Relaxed point defects in Bi2Se3O9 (P21/c)

Each is one defect in a periodic cell, named by the atoms that it adds and removes. Nearby atoms may have rearranged, and its site needn't be the most stable one. Unless it was free, the lattice is the bulk crystal's, which may come from another functional.

In in place of one Se atom (Bi16InO72Se23, charge +3, atomic moments summing to 1.7 μB), loosely relaxed in r2SCAN:
112
Lattice="0 -9.4704 0 -13.5429 0 -0.0029 -6.3878 0 -13.6421" pbc="T T T"
O -15.768 -8.29 -13.473
Se -15.516 -5.259 -13.463
O -15.662 -3.544 -13.546
Se -15.613 -0.525 -13.432
O -7.656 -1.834 -12.695
O -7.515 -6.941 -12.595
O -9.86 -3.751 -12.529
O -9.837 -8.53 -12.424
O -16.659 -5.531 -12.214
O -16.826 -0.877 -12.241
Se -13.012 -7.571 -11.883
Se -6.238 -6.049 -11.892
Se -6.393 -1.088 -11.862
Se -13.164 -2.866 -11.815
Bi -9.692 -1.605 -11.554
O -13.017 -9.223 -11.482
Bi -9.433 -6.451 -11.465
O -13.121 -4.517 -11.436
Bi -16.802 -2.878 -11.243
O -5.608 -2.486 -11.128
Bi -16.635 -7.555 -11.032
O -5.437 -7.253 -11
O -14.315 -6.947 -10.992
O -14.483 -2.29 -10.879
O -11.789 -6.939 -10.817
O -11.914 -2.231 -10.805
O -7.269 -5.341 -10.647
O -7.302 -0.605 -10.476
O -9.044 -3.059 -9.932
O -8.901 -7.737 -9.708
O -4.604 -4.558 -9.666
O -15.342 -9.263 -9.553
O -17.885 -9.112 -9.474
O -10.688 -0.26 -9.451
Bi -12.895 -5.492 -9.388
Bi -13.042 -0.619 -9.388
O -16.132 -6.201 -9.31
O -10.685 -5.028 -9.262
Bi -6.74 -3.575 -9.305
O -16.754 -2.064 -9.158
Bi -6.634 -8.73 -8.709
Se -10.016 -3.584 -8.561
Se -16.623 -0.441 -8.63
Se -9.924 -8.506 -8.519
Se -17.163 -5.181 -8.413
O -13.026 -7.879 -8.296
O -13.109 -3.213 -8.308
O -6.296 -1.371 -8.065
O -8.64 -9.357 -7.79
O -4.655 -6.341 -7.681
O -8.696 -4.131 -7.684
O -7.296 -6.025 -7.519
Se -14.219 -7.623 -7.079
Se -14.283 -2.935 -7.114
O -5.524 -3.56 -6.983
O -14.184 -1.219 -6.97
O -14.057 -5.919 -6.913
Se -5.473 -1.916 -6.646
O -6.009 -8.491 -6.271
O -7.245 -5.977 -6.275
O -11.311 -0.464 -6.146
O -11.215 -4.86 -5.888
O -13.44 -8.067 -5.615
In -4.987 -6.805 -5.645
O -13.538 -3.311 -5.595
O -6.759 -1.832 -5.461
Se -10.013 -1.209 -5.337
Se -9.925 -5.631 -5.094
Se -2.995 -4.254 -5.141
Se -3.129 -9.291 -5.02
O -3.148 -7.544 -4.798
O -9.191 -9.337 -4.68
Bi -13.114 -5.373 -4.707
Bi -13.133 -0.697 -4.743
O -4.477 -5.015 -4.608
O -3.224 -2.69 -4.57
Bi -6.925 -9.264 -4.384
O -9.199 -4.32 -4.237
Bi -6.923 -3.858 -4.118
O -1.937 -4.963 -4.007
O -4.427 -0.304 -4.049
O -10.927 -6.33 -3.862
O -10.968 -1.661 -3.937
O -1.875 -0.209 -3.944
O -5.579 -7.148 -3.399
O -8.111 -7.25 -3.148
O -12.588 -8.709 -2.97
O -12.55 -4.014 -2.91
O -7.97 -2.404 -2.826
O -5.483 -2.574 -2.674
Bi -3.015 -6.497 -2.508
O -14.342 -2.125 -2.451
Bi -3.097 -1.779 -2.478
O -14.38 -6.825 -2.406
Se -6.779 -6.772 -2.199
O -6.821 -5.068 -2.204
Bi -10.395 -2.987 -2.16
Bi -10.382 -7.709 -2.126
O -6.659 -0.276 -1.903
Se -6.72 -1.922 -1.654
Se -13.551 -8.154 -1.643
O -3.15 -3.993 -1.571
Se -13.543 -3.388 -1.617
O -3.132 -8.599 -1.474
O -9.993 -5.645 -1.259
O -10.004 -0.875 -1.274
O -12.272 -7.317 -0.894
O -12.246 -2.568 -0.869
Se -4.283 -4.268 -0.293
Se -4.303 -8.853 -0.242
O -4.005 -5.972 -0.208
O -4.224 -1.108 -0.172

In in place of one Se atom (Bi16InO72Se23, charge -2, atomic moments summing to 0.7 μB), loosely relaxed in r2SCAN:
112
Lattice="0 -9.4704 0 -13.5429 0 -0.0029 -6.3878 0 -13.6421" pbc="T T T"
O -15.665 -8.349 -13.549
O -8.134 -6.473 -13.468
O -15.728 -3.648 -13.459
Se -15.597 -0.58 -13.373
Se -15.695 -5.367 -13.345
O -7.687 -2.159 -12.782
In -6.155 -6.076 -12.532
O -9.909 -8.611 -12.393
O -10.048 -3.779 -12.398
O -16.973 -5.598 -12.221
O -16.813 -0.812 -12.184
Se -6.373 -1.377 -12.046
Se -13.141 -7.512 -11.814
Se -13.172 -2.782 -11.823
Bi -9.406 -6.211 -11.689
O -13.153 -4.442 -11.465
Bi -9.632 -1.642 -11.493
O -13.151 -9.187 -11.425
O -5.613 -7.654 -11.155
O -5.599 -2.644 -11.187
Bi -17.019 -7.853 -11.037
Bi -16.822 -3.036 -11.036
O -14.443 -6.897 -10.917
O -7.508 -5.396 -10.896
O -14.457 -2.187 -10.875
O -11.903 -6.904 -10.796
O -11.912 -2.166 -10.815
O -7.359 -0.709 -10.759
O -8.837 -7.792 -9.952
O -9.077 -3.03 -9.759
O -18.036 -4.553 -9.657
O -17.913 -9.392 -9.558
O -15.5 -4.627 -9.592
O -10.695 -0.204 -9.463
O -15.374 -9.354 -9.43
Bi -13.113 -5.426 -9.436
Bi -13.049 -0.606 -9.388
O -10.849 -4.947 -9.326
Bi -6.707 -8.701 -9.187
Bi -6.923 -4.23 -9.201
O -16.886 -6.853 -8.967
O -16.693 -2.166 -8.945
Se -9.908 -8.339 -8.686
Se -16.799 -5.189 -8.635
Se -10.052 -3.705 -8.473
Se -16.662 -0.516 -8.522
O -13.071 -7.916 -8.248
O -13.126 -3.205 -8.249
O -6.498 -6.258 -8.118
O -6.502 -1.438 -8.096
O -8.686 -9.088 -7.802
O -8.759 -4.561 -7.778
Se -14.278 -7.691 -7.052
Se -14.31 -2.968 -7.054
O -14.2 -5.983 -6.905
O -14.204 -1.251 -6.902
Se -5.668 -1.794 -6.664
O -5.618 -8.169 -6.569
Se -5.641 -6.467 -6.627
O -5.796 -3.51 -6.636
O -11.255 -4.999 -5.889
O -11.227 -0.275 -5.894
O -13.486 -8.106 -5.58
O -13.514 -3.362 -5.572
O -6.826 -6.166 -5.421
O -6.784 -1.448 -5.384
Se -9.92 -5.744 -5.127
Se -9.893 -0.999 -5.119
Se -3.108 -8.841 -4.923
Se -3.103 -4.385 -4.855
Bi -13.163 -0.738 -4.696
Bi -13.17 -5.433 -4.638
O -3.082 -2.674 -4.647
O -3.034 -7.276 -4.373
O -9.18 -9.173 -4.263
O -9.177 -4.443 -4.315
Bi -6.72 -4.052 -4.321
Bi -6.683 -8.792 -4.248
O -4.429 -0.111 -4.074
O -4.501 -4.828 -4.02
O -1.889 -0.178 -3.966
O -10.883 -1.718 -3.863
O -10.907 -6.419 -3.843
O -1.876 -4.845 -3.729
O -12.465 -8.859 -2.95
O -12.551 -4.031 -2.967
O -8.049 -2.49 -2.85
O -8.056 -7.247 -2.839
O -5.492 -2.48 -2.76
O -5.51 -7.261 -2.697
Bi -3.124 -1.695 -2.645
O -14.166 -6.931 -2.491
O -14.304 -2.061 -2.509
Bi -10.201 -7.83 -2.192
O -6.83 -4.968 -2.22
Bi -10.287 -3.073 -2.159
O -6.797 -0.243 -2.166
Bi -2.778 -6.412 -1.945
Se -6.793 -6.615 -1.805
Se -6.801 -1.908 -1.824
Se -13.493 -8.295 -1.683
Se -13.56 -3.372 -1.691
O -3.146 -8.703 -1.404
O -3.181 -3.867 -1.39
O -10.032 -5.728 -1.224
O -9.98 -0.991 -1.216
O -12.258 -2.606 -0.915
O -12.279 -7.569 -0.737
Se -4.454 -4.053 -0.267
Se -4.352 -8.949 -0.194
O -4.527 -5.767 -0.181
O -4.304 -1.199 -0.129

In in place of one Se atom (Bi16InO72Se23, atomic moments summing to 0.9 μB), loosely relaxed in r2SCAN:
112
Lattice="0 -9.4704 0 -13.5429 0 -0.0029 -6.3878 0 -13.6421" pbc="T T T"
O -15.722 -8.34 -13.5
O -7.735 -6.676 -13.265
O -15.994 -3.756 -13.257
Se -15.576 -0.558 -13.339
Se -15.941 -5.466 -13.24
O -7.6 -2.174 -12.773
O -9.82 -8.555 -12.489
O -9.913 -3.77 -12.508
In -5.912 -6.414 -12.356
O -17.327 -5.832 -12.235
O -16.726 -0.806 -12.068
Se -6.291 -1.391 -12.02
Se -13.068 -7.534 -11.779
Bi -9.2 -6.281 -11.777
Se -13.099 -2.797 -11.801
Bi -9.548 -1.67 -11.571
O -13.069 -4.456 -11.458
O -13.096 -9.205 -11.387
O -5.534 -2.649 -11.132
O -5.427 -7.874 -10.975
O -7.206 -5.371 -10.99
O -14.373 -6.916 -10.872
Bi -16.705 -2.957 -10.921
Bi -16.796 -7.996 -10.823
O -11.827 -6.919 -10.769
O -14.371 -2.197 -10.83
O -11.827 -2.185 -10.805
O -7.302 -0.711 -10.761
O -8.696 -7.784 -10.001
O -8.96 -3.099 -9.882
O -15.442 -4.677 -9.636
O -17.965 -4.561 -9.586
O -10.575 -0.189 -9.486
Bi -13.002 -5.423 -9.416
O -17.794 -9.461 -9.349
O -15.28 -9.402 -9.336
O -10.749 -4.967 -9.308
Bi -12.933 -0.628 -9.344
Bi -6.796 -4.204 -9.248
Bi -6.618 -8.77 -9.132
O -16.796 -6.866 -8.851
Se -9.815 -8.3 -8.759
O -16.548 -2.216 -8.767
Se -16.695 -5.188 -8.591
Se -9.939 -3.685 -8.541
Se -16.511 -0.573 -8.339
O -12.996 -7.893 -8.203
O -6.476 -6.287 -8.204
O -13.046 -3.133 -8.219
O -6.524 -1.508 -8.154
O -8.607 -9.004 -7.806
O -8.647 -4.5 -7.803
Se -14.221 -7.654 -7.031
Se -14.218 -2.934 -7.003
O -14.16 -5.941 -6.911
O -14.186 -1.211 -6.844
O -5.679 -8.209 -6.664
Se -5.697 -6.499 -6.671
Se -5.728 -1.782 -6.663
O -5.72 -3.486 -6.623
O -11.258 -5.045 -5.9
O -11.281 -0.304 -5.83
O -13.458 -8.019 -5.528
O -6.901 -6.205 -5.493
O -13.407 -3.288 -5.523
O -6.905 -1.467 -5.445
Se -9.955 -5.79 -5.107
Se -3.246 -4.264 -5.058
Se -3.255 -8.959 -5.044
Se -9.99 -1.041 -5.022
Bi -13.199 -5.393 -4.658
O -3.205 -2.602 -4.693
O -3.234 -7.312 -4.649
Bi -13.246 -0.635 -4.606
Bi -6.851 -8.799 -4.288
O -9.223 -4.467 -4.307
Bi -6.869 -4.064 -4.318
O -9.251 -9.189 -4.217
O -4.545 -4.854 -4.108
O -4.562 -0.11 -4.123
O -1.991 -4.875 -4.041
O -2.005 -0.121 -4.034
O -10.956 -6.421 -3.807
O -10.992 -1.652 -3.717
O -12.615 -4.025 -2.901
O -8.111 -2.508 -2.862
O -12.652 -8.716 -2.809
O -8.142 -7.251 -2.836
O -5.593 -7.223 -2.766
O -5.559 -2.498 -2.796
Bi -3.205 -6.394 -2.565
Bi -3.224 -1.688 -2.617
O -14.385 -6.763 -2.533
O -14.401 -2.062 -2.511
Bi -10.373 -7.837 -2.171
O -6.889 -4.968 -2.223
O -6.857 -0.239 -2.224
Bi -10.418 -3.058 -2.088
Se -6.855 -1.902 -1.857
Se -6.885 -6.617 -1.825
Se -13.652 -3.347 -1.664
Se -13.725 -8.029 -1.604
O -3.209 -8.611 -1.543
O -3.208 -3.842 -1.538
O -10.105 -5.744 -1.188
O -10.035 -1.012 -1.118
O -12.342 -2.577 -0.885
O -12.415 -7.271 -0.742
Se -4.32 -8.889 -0.262
O -4.323 -5.814 -0.258
Se -4.388 -4.103 -0.317
O -4.228 -1.148 -0.212

In in place of one Se atom (Bi16InO72Se23, charge +2, atomic moments summing to 0.9 μB), loosely relaxed in r2SCAN:
112
Lattice="0 -9.4704 0 -13.5429 0 -0.0029 -6.3878 0 -13.6421" pbc="T T T"
O -10.503 -1.028 -13.597
O -15.653 -8.294 -13.543
Se -15.562 -0.528 -13.531
Se -15.911 -5.33 -13.371
O -15.924 -3.618 -13.362
O -7.696 -2.116 -12.91
O -9.541 -8.378 -12.349
O -17.24 -5.659 -12.254
O -9.899 -3.751 -12.32
O -6.332 -7.087 -12.175
O -16.678 -0.782 -12.203
Se -6.355 -1.482 -12.113
Se -13.09 -7.543 -11.889
Se -13.046 -2.798 -11.868
In -5.693 -5.058 -11.665
O -19.009 -2.942 -11.702
O -13.066 -9.185 -11.469
O -13.138 -4.445 -11.491
Bi -9.569 -1.692 -11.481
O -5.638 -7.888 -11.383
Bi -9.582 -6.24 -11.235
Bi -16.654 -7.948 -11.085
Bi -16.546 -2.825 -11.089
O -14.442 -6.962 -10.992
O -14.379 -2.153 -10.981
O -11.875 -6.886 -10.849
O -11.847 -2.19 -10.801
O -7.504 -5.164 -10.668
O -7.171 -1.154 -10.621
O -4.643 -4.608 -9.773
O -17.974 -9.405 -9.658
O -15.574 -4.649 -9.711
O -15.453 -9.296 -9.553
O -9.027 -7.702 -9.628
O -9.169 -3.003 -9.554
Bi -13.203 -5.397 -9.423
O -10.847 -5.038 -9.355
Bi -13.048 -0.59 -9.366
O -10.782 -0.192 -9.302
O -16.917 -6.87 -9.09
Bi -6.772 -8.99 -8.882
O -16.658 -2.102 -8.915
Se -16.897 -5.208 -8.777
Bi -7.071 -4.1 -8.793
Se -16.738 -0.444 -8.572
Se -10.009 -8.437 -8.385
Se -10.206 -3.749 -8.392
O -13.21 -3.248 -8.353
O -13.128 -7.919 -8.333
O -6.595 -6.198 -8.039
O -6.435 -1.487 -7.939
O -8.71 -9.313 -7.709
O -8.917 -4.559 -7.597
Se -14.337 -7.667 -7.13
Se -14.369 -2.945 -7.125
O -14.24 -5.953 -7.044
O -14.215 -1.227 -7.043
O -5.811 -8.308 -6.764
Se -5.707 -6.583 -6.614
O -5.749 -3.548 -6.516
Se -5.632 -1.842 -6.44
O -11.234 -0.235 -5.972
O -11.261 -4.945 -5.947
O -13.54 -8.06 -5.668
O -13.547 -3.326 -5.668
O -6.814 -6.336 -5.342
O -6.831 -1.547 -5.264
Se -9.943 -5.698 -5.167
Se -9.925 -0.982 -5.18
Se -3.19 -9.009 -5.007
Se -3.203 -4.262 -4.988
Bi -13.192 -0.685 -4.766
O -3.192 -7.344 -4.653
Bi -13.197 -5.406 -4.749
O -3.191 -2.606 -4.597
O -9.204 -9.158 -4.312
O -9.22 -4.417 -4.288
Bi -6.824 -8.798 -4.191
Bi -6.8 -4.105 -4.157
O -4.484 -0.132 -4.064
O -4.488 -4.885 -4.04
O -1.942 -4.888 -3.995
O -1.934 -0.139 -3.993
O -10.965 -6.393 -3.92
O -10.947 -1.665 -3.926
O -12.558 -8.75 -3.102
O -12.568 -3.998 -3.092
O -8.039 -7.236 -2.815
O -8.026 -2.564 -2.755
O -5.495 -7.277 -2.666
O -5.477 -2.517 -2.702
O -14.351 -6.834 -2.568
Bi -3.147 -6.455 -2.588
O -14.361 -2.084 -2.626
Bi -3.127 -1.672 -2.546
Bi -10.378 -7.79 -2.279
Bi -10.383 -3.034 -2.266
O -6.785 -5.002 -2.071
O -6.842 -0.257 -2.137
Se -13.565 -8.147 -1.799
Se -13.6 -3.382 -1.815
Se -6.771 -1.916 -1.767
Se -6.804 -6.67 -1.75
O -3.06 -8.594 -1.41
O -3.074 -3.826 -1.386
O -10.143 -5.623 -1.274
O -10.088 -0.902 -1.271
O -12.273 -7.362 -1.03
O -12.315 -2.6 -1.03
Se -4.251 -4.156 -0.202
Se -4.116 -8.769 -0.076
O -4.067 -5.848 -0.061

Mn in place of one Se atom (Bi16MnO72Se23, charge +3), loosely relaxed in r2SCAN:
112
Lattice="0 -9.4704 0 -13.5429 0 -0.0029 -6.3878 0 -13.6421" pbc="T T T"
O -15.804 -3.611 -13.536
O -15.643 -8.356 -13.435
Se -15.636 -5.316 -13.425
Se -15.597 -0.613 -13.358
O -19.142 -5.233 -13.192
O -7.708 -6.707 -12.918
Mn -6.109 -6.695 -12.934
O -7.653 -2.163 -12.668
O -9.893 -8.453 -12.383
O -9.958 -3.785 -12.353
O -16.803 -0.86 -12.175
O -16.654 -5.602 -12.086
Se -13.135 -7.557 -11.863
Se -6.353 -1.369 -11.902
Se -13.16 -2.822 -11.796
O -13.077 -9.2 -11.48
O -5.545 -7.282 -11.544
Bi -9.575 -1.7 -11.48
Bi -9.832 -6.427 -11.421
O -13.139 -4.478 -11.401
Bi -16.589 -7.764 -11.048
Bi -16.816 -3.018 -11.021
O -5.601 -2.625 -11.018
O -14.41 -6.99 -10.878
O -14.467 -2.205 -10.886
O -11.885 -6.917 -10.815
O -11.916 -2.194 -10.776
O -7.38 -0.669 -10.66
O -8.951 -3.136 -9.826
O -18.053 -9.259 -9.656
O -9.091 -7.741 -9.707
O -15.484 -9.268 -9.576
O -15.426 -4.557 -9.465
O -17.985 -4.509 -9.505
Bi -13.088 -0.644 -9.398
Bi -13.122 -5.316 -9.304
O -10.732 -5.027 -9.288
O -10.796 -0.258 -9.293
O -16.758 -6.83 -9.007
O -16.785 -2.048 -8.976
Bi -6.827 -8.838 -8.894
Bi -6.682 -3.949 -8.752
Se -16.724 -5.193 -8.551
Se -16.806 -0.383 -8.636
Se -9.975 -3.678 -8.522
Se -10.044 -8.458 -8.423
O -13.095 -7.933 -8.271
O -13.096 -3.218 -8.234
O -6.478 -6.107 -8.001
O -6.453 -1.453 -8.041
O -8.718 -9.279 -7.716
O -8.684 -4.361 -7.641
Se -14.282 -7.663 -7.072
Se -14.306 -2.937 -7.057
O -14.131 -5.945 -6.924
O -14.143 -1.222 -6.938
O -5.819 -8.285 -6.692
O -5.759 -3.506 -6.727
Se -5.664 -6.567 -6.55
Se -5.629 -1.774 -6.548
O -11.199 -0.261 -5.923
O -11.243 -4.914 -5.844
O -13.51 -8.096 -5.596
O -13.527 -3.311 -5.566
O -6.798 -1.528 -5.351
O -6.819 -6.311 -5.317
Se -9.912 -5.733 -5.169
Se -9.911 -0.99 -5.066
Se -3.154 -4.271 -4.978
Se -3.12 -8.989 -4.922
Bi -13.133 -0.725 -4.796
Bi -13.156 -5.374 -4.669
O -3.217 -7.327 -4.587
O -3.172 -2.609 -4.612
O -9.153 -4.484 -4.277
O -9.191 -9.137 -4.222
Bi -6.769 -8.815 -4.218
Bi -6.875 -4.089 -4.179
O -4.479 -4.879 -4.075
O -4.467 -0.154 -4.079
O -10.861 -6.476 -3.893
O -1.938 -4.884 -3.924
O -10.951 -1.617 -3.825
O -1.898 -0.09 -3.835
O -12.634 -8.722 -2.941
O -12.613 -4.023 -2.922
O -8.081 -7.282 -2.772
O -8.05 -2.521 -2.834
O -5.556 -7.232 -2.693
O -5.516 -2.547 -2.68
Bi -3.283 -6.354 -2.555
O -14.466 -6.903 -2.477
O -14.403 -2.095 -2.463
Bi -3.18 -1.756 -2.518
Bi -10.194 -7.827 -2.248
O -6.791 -0.253 -2.16
O -6.879 -5 -2.115
Bi -10.399 -3.017 -2.087
Se -13.938 -8.388 -1.935
Se -6.824 -1.912 -1.781
Se -6.834 -6.649 -1.726
Se -13.608 -3.363 -1.634
O -3.195 -8.573 -1.425
O -3.225 -3.938 -1.395
O -10.189 -5.793 -1.152
O -9.987 -0.93 -1.224
O -12.309 -2.52 -0.922
O -12.759 -7.701 -0.564
Se -4.336 -8.882 -0.205
Se -4.402 -4.148 -0.165
O -4.173 -1.119 -0.09
O -4.36 -5.872 -0.011

Mn in place of one Se atom (Bi16MnO72Se23, charge +1, atomic moments summing to 1.8 μB), loosely relaxed in r2SCAN:
112
Lattice="0 -9.4704 0 -13.5429 0 -0.0029 -6.3878 0 -13.6421" pbc="T T T"
O -15.742 -8.332 -13.489
O -15.7 -3.604 -13.476
Se -15.595 -5.321 -13.386
Se -15.617 -0.577 -13.39
O -7.631 -6.87 -12.712
O -7.649 -2.091 -12.738
O -9.898 -3.77 -12.454
O -9.902 -8.517 -12.435
O -16.765 -5.593 -12.167
O -16.787 -0.865 -12.177
Se -6.314 -6.098 -11.959
Se -6.333 -1.355 -11.97
Se -13.128 -7.551 -11.835
Se -13.134 -2.824 -11.842
O -13.121 -9.212 -11.462
Bi -9.572 -6.439 -11.526
O -13.118 -4.481 -11.463
Bi -9.629 -1.697 -11.536
Bi -16.766 -7.754 -11.063
O -5.574 -7.397 -11.118
Bi -16.725 -3.037 -11.071
O -5.601 -2.658 -11.127
O -14.429 -6.95 -10.904
O -14.435 -2.225 -10.907
O -11.877 -6.942 -10.818
O -11.883 -2.207 -10.829
O -7.302 -5.416 -10.679
O -7.327 -0.704 -10.665
O -8.961 -7.828 -9.826
O -8.956 -3.069 -9.814
O -17.986 -4.587 -9.694
O -17.998 -9.325 -9.636
O -15.446 -9.333 -9.553
O -15.446 -4.576 -9.533
Bi -13.087 -5.384 -9.392
O -10.728 -5.019 -9.35
Bi -13.09 -0.634 -9.388
O -10.751 -0.269 -9.349
Bi -6.722 -3.898 -9.121
Bi -6.762 -8.851 -9.019
O -16.735 -6.852 -9.002
O -16.769 -2.124 -8.997
Se -16.767 -5.194 -8.635
Se -16.743 -0.466 -8.62
Se -9.981 -8.444 -8.539
Se -9.918 -3.77 -8.512
O -13.097 -7.953 -8.279
O -13.075 -3.217 -8.279
O -6.058 -5.995 -8.044
O -6.487 -1.432 -8.04
O -8.682 -9.218 -7.753
O -8.575 -4.575 -7.838
Se -14.285 -7.674 -7.077
Se -14.271 -2.941 -7.087
O -14.164 -5.959 -6.973
O -14.16 -1.226 -6.98
O -5.699 -3.488 -6.687
O -5.77 -8.25 -6.599
Se -5.657 -1.793 -6.561
Mn -5.91 -6.59 -6.537
O -11.206 -4.995 -5.916
O -11.225 -0.237 -5.885
O -13.486 -8.048 -5.6
O -13.479 -3.318 -5.603
O -6.886 -6.211 -5.286
O -6.847 -1.58 -5.33
Se -9.918 -5.734 -5.088
Se -3.197 -4.267 -5.069
Se -9.946 -1.045 -5.108
Se -3.223 -9.046 -5.034
O -3.224 -7.374 -4.706
Bi -13.168 -5.391 -4.704
Bi -13.168 -0.651 -4.693
O -3.207 -2.623 -4.638
O -9.163 -9.235 -4.274
O -9.182 -4.402 -4.287
Bi -6.857 -8.87 -4.173
O -4.527 -4.928 -4.22
Bi -6.861 -3.962 -4.182
O -4.511 -0.167 -4.077
O -1.965 -4.912 -4.046
O -1.962 -0.157 -4.011
O -10.932 -6.358 -3.817
O -10.958 -1.669 -3.829
O -12.61 -8.743 -2.971
O -12.605 -4.02 -2.96
O -8.058 -7.294 -2.796
O -5.519 -7.254 -2.759
O -8.04 -2.52 -2.775
O -5.508 -2.542 -2.704
Bi -3.161 -6.448 -2.633
Bi -3.118 -1.71 -2.573
O -14.385 -6.814 -2.526
O -14.363 -2.087 -2.503
O -6.83 -4.988 -2.171
Bi -10.388 -7.761 -2.105
Bi -10.399 -3.041 -2.108
O -6.789 -0.268 -2.134
Se -6.801 -6.649 -1.804
Se -13.622 -8.107 -1.695
Se -13.613 -3.394 -1.68
Se -6.784 -1.931 -1.75
O -3.151 -8.636 -1.476
O -3.158 -3.914 -1.501
O -10.04 -5.687 -1.205
O -10.047 -0.956 -1.213
O -12.327 -7.322 -0.913
O -12.317 -2.614 -0.891
Se -4.329 -8.885 -0.264
Se -4.325 -4.175 -0.275
O -4.203 -5.886 -0.154
O -4.243 -1.136 -0.143

Mn in place of one Se atom (Bi16MnO72Se23, charge -1, atomic moments summing to 3.7 μB), loosely relaxed in r2SCAN:
112
Lattice="0 -9.4704 0 -13.5429 0 -0.0029 -6.3878 0 -13.6421" pbc="T T T"
O -15.689 -3.582 -13.494
O -15.725 -8.341 -13.448
Se -15.571 -5.299 -13.431
Se -15.609 -0.583 -13.381
O -7.653 -6.874 -12.76
O -7.638 -2.138 -12.751
O -9.899 -8.528 -12.429
O -9.894 -3.798 -12.422
O -16.753 -5.59 -12.217
O -16.801 -0.883 -12.186
Se -6.353 -6.09 -11.983
Se -6.337 -1.356 -11.968
Se -13.142 -7.543 -11.878
Se -13.137 -2.81 -11.848
O -13.12 -9.2 -11.493
Bi -9.57 -6.45 -11.524
O -13.123 -4.469 -11.471
Bi -9.558 -1.718 -11.511
O -5.561 -7.385 -11.192
O -5.566 -2.661 -11.169
Bi -16.785 -7.736 -11.102
Bi -16.791 -3.028 -11.091
O -14.441 -6.939 -10.953
O -11.895 -6.924 -10.865
O -14.441 -2.209 -10.924
O -11.888 -2.196 -10.833
O -7.341 -5.488 -10.677
O -7.332 -0.737 -10.678
O -9.02 -7.811 -9.804
O -9.012 -3.093 -9.795
O -18 -9.311 -9.663
O -18.003 -4.604 -9.659
O -15.444 -9.321 -9.574
O -15.447 -4.585 -9.55
Bi -13.102 -5.384 -9.405
Bi -13.109 -0.642 -9.41
O -10.773 -5.019 -9.316
O -10.778 -0.273 -9.326
O -16.744 -6.852 -9.01
O -16.768 -2.111 -9.026
Bi -6.747 -8.827 -8.917
Bi -6.751 -4.115 -8.915
Se -16.753 -5.194 -8.63
Se -16.75 -0.451 -8.649
Se -10.008 -8.446 -8.512
Se -10.011 -3.711 -8.507
O -13.106 -7.951 -8.3
O -13.099 -3.235 -8.288
O -6.488 -6.171 -7.985
O -6.453 -1.434 -8.045
O -8.709 -9.226 -7.738
O -8.717 -4.478 -7.708
Se -14.292 -7.686 -7.09
Se -14.298 -2.957 -7.092
O -14.186 -5.973 -6.98
O -14.183 -1.244 -7.004
O -5.678 -8.299 -6.752
O -5.641 -3.556 -6.793
Se -5.626 -1.843 -6.58
Se -5.658 -6.596 -6.52
O -11.236 -4.957 -5.89
O -11.221 -0.25 -5.912
O -13.482 -8.065 -5.622
O -13.515 -3.338 -5.611
O -6.807 -1.706 -5.371
O -6.823 -6.447 -5.286
Se -9.922 -5.705 -5.116
Se -9.909 -0.963 -5.089
Se -3.165 -9.059 -5.046
Se -3.2 -4.32 -5.002
O -3.164 -7.394 -4.685
Bi -13.193 -5.422 -4.669
Bi -13.149 -0.673 -4.684
O -3.188 -2.654 -4.639
O -9.198 -4.397 -4.262
O -9.24 -9.118 -4.236
Bi -6.871 -3.901 -4.165
O -4.498 -4.91 -4.059
O -4.441 -0.197 -4.104
O -1.938 -4.922 -4.002
O -1.908 -0.181 -4.021
Bi -6.793 -8.685 -3.935
O -10.912 -6.385 -3.85
O -10.94 -1.664 -3.85
O -12.554 -8.776 -3.007
O -12.58 -4.032 -2.985
O -8.062 -2.329 -2.922
O -5.507 -2.419 -2.772
O -8.042 -7.357 -2.68
O -5.427 -7.364 -2.674
O -14.341 -6.852 -2.561
Bi -3.244 -6.545 -2.596
Bi -3.147 -1.711 -2.592
O -14.337 -2.095 -2.525
Bi -10.263 -7.772 -2.174
Bi -10.34 -3.025 -2.157
Mn -6.737 -6.33 -1.999
O -6.91 -4.566 -2.009
O -6.779 -0.257 -1.915
Se -6.814 -1.947 -1.762
Se -13.557 -8.119 -1.723
Se -13.584 -3.391 -1.701
O -3.156 -8.674 -1.457
O -3.169 -3.87 -1.46
O -10.008 -5.661 -1.246
O -10.018 -0.945 -1.217
O -12.276 -7.332 -0.942
O -12.278 -2.621 -0.927
Se -4.341 -4.141 -0.252
Se -4.345 -8.923 -0.242
O -4.278 -5.863 -0.173
O -4.229 -1.166 -0.126
